Relaxed structures from a DFT study of gaseous Sb(CF3)Cl2; name: dichloro(trifluoromethyl)antimony

They can include metastable forms and fragments. An ion may have rearranged or come apart. Learned potentials proposed many of the starting structures.

The neutral form of Sb(CF3)Cl2 (1 C, 2 Cl, 3 F and 1 Sb atoms, singlet), relaxed in ωB97X-D3(BJ):
7
pbc="F F F"
Sb 1.185 0.615 -0.672
F -1.262 -0.834 0.351
C -0.422 0.119 0.758
F 0.125 -0.281 1.926
F -1.148 1.229 1.016
Cl -0.282 0.756 -2.458
Cl 1.803 -1.603 -0.921

The cation of Sb(CF3)Cl2 (1 C, 2 Cl, 3 F and 1 Sb atoms, charge +1, doublet), relaxed in ωB97X-D3(BJ):
7
pbc="F F F"
Sb 0.527 -0.371 -1.427
F -1.847 -0.564 0.609
C -0.9 0.318 0.558
F -0.076 0.269 1.556
F -1.302 1.514 0.262
Cl 2.211 1.08 -1.042
Cl 1.385 -2.246 -0.515

The anion of Sb(CF3)Cl2 (1 C, 2 Cl, 3 F and 1 Sb atoms, charge -1, doublet), relaxed in ωB97X-D3(BJ):
7
pbc="F F F"
Sb -1.071 -1.03 0.466
F 1.743 -0.2 -0.301
C 0.502 0.345 -0.318
F 0.289 0.708 -1.606
F 0.594 1.504 0.388
Cl 0.674 -1.759 2.19
Cl -2.731 0.432 -0.82

The neutral form of Sb(CF3)Cl (1 C, 1 Cl, 3 F and 1 Sb atoms, doublet), relaxed in ωB97X-D3(BJ):
6
pbc="F F F"
Sb -0.647 0.255 -1.591
F -0.463 -0.735 1.238
C -0.053 0.332 0.531
F 1.276 0.44 0.706
F -0.621 1.427 1.093
Cl 0.508 -1.719 -1.977

The cation of Sb(CF3)Cl (1 C, 1 Cl, 3 F and 1 Sb atoms, charge +1, singlet), relaxed in ωB97X-D3(BJ):
6
pbc="F F F"
Sb -0.327 0.341 -1.636
F -0.288 -0.818 1.137
C -0.034 0.343 0.566
F 1.261 0.655 0.719
F -0.787 1.294 1.108
Cl 0.175 -1.815 -1.894

The anion of Sb(CF3)Cl (1 C, 1 Cl, 3 F and 1 Sb atoms, charge -1, singlet), relaxed in ωB97X-D3(BJ):
6
pbc="F F F"
Sb -0.699 0.278 -1.604
F -0.427 -0.728 1.286
C -0.058 0.329 0.507
F 1.28 0.467 0.74
F -0.634 1.43 1.105
Cl 0.538 -1.776 -2.034
